Relaxed structures from a DFT study of a free-standing 0.68 nm thick (110) film of MoSi2 (I4/mmm); 3 atomic layers, with 5.6 F atoms/nm² adsorbed in an ordered layer on the top face

They can include metastable forms, forms that only their symmetry keeps from distorting, and reference structures, such as a clean host or a free molecule. Many lattices were held, and may come from another functional.

A film (1 F, 3 Mo and 6 Si atoms), relaxed in PBEsol:
10
Lattice="4.5187 0 0 2.2478 3.9199 0 0 0 19.5" pbc="T T F"
Si 2.375 1.226 7.41
Si 4.595 2.513 7.381
Mo 2.348 3.828 7.433
Si 1.202 0.545 9.616
Mo 3.479 1.864 9.602
Si 5.749 3.178 9.631
Si 2.353 1.21 11.785
Mo 2.355 3.828 11.764
Si 4.617 2.522 12.104
F 4.649 2.525 13.773

A film (1 F, 3 Mo and 6 Si atoms), relaxed in r2SCAN:
10
Lattice="4.5187 0 0 2.2478 3.9199 0 0 0 19.5" pbc="T T F"
Mo 0.089 0.073 7.443
Si 2.363 1.391 7.413
Si 4.578 2.674 7.448
Mo 3.478 2.036 9.631
Si 1.202 0.718 9.664
Si 5.755 3.356 9.653
Mo 0.08 0.068 11.815
Si 4.601 2.687 11.821
Si 2.333 1.373 12.173
F 2.298 1.353 13.831

A film (1 F, 3 Mo and 6 Si atoms), relaxed in PBEsol:
10
Lattice="4.5187 0 0 2.2478 3.9199 0 0 0 19.5" pbc="T T F"
Si 2.26 1.304 7.457
Si 4.478 2.589 7.457
Mo 6.752 3.906 7.545
Si 1.088 0.625 9.703
Mo 3.369 1.946 9.731
Si 5.651 3.268 9.703
Si 2.257 1.302 11.929
Si 4.482 2.591 11.929
Mo 6.752 3.906 12.022
F 6.752 3.906 13.945

A film (1 F, 3 Mo and 6 Si atoms), relaxed in r2SCAN:
10
Lattice="4.5187 0 0 2.2478 3.9199 0 0 0 19.5" pbc="T T F"
Si 2.257 1.302 7.448
Si 4.481 2.591 7.448
Mo 6.752 3.906 7.534
Si 1.087 0.624 9.7
Mo 3.369 1.946 9.725
Si 5.651 3.268 9.7
Si 2.259 1.303 11.929
Si 4.48 2.59 11.929
Mo 6.752 3.906 12.037
F 6.752 3.906 13.969
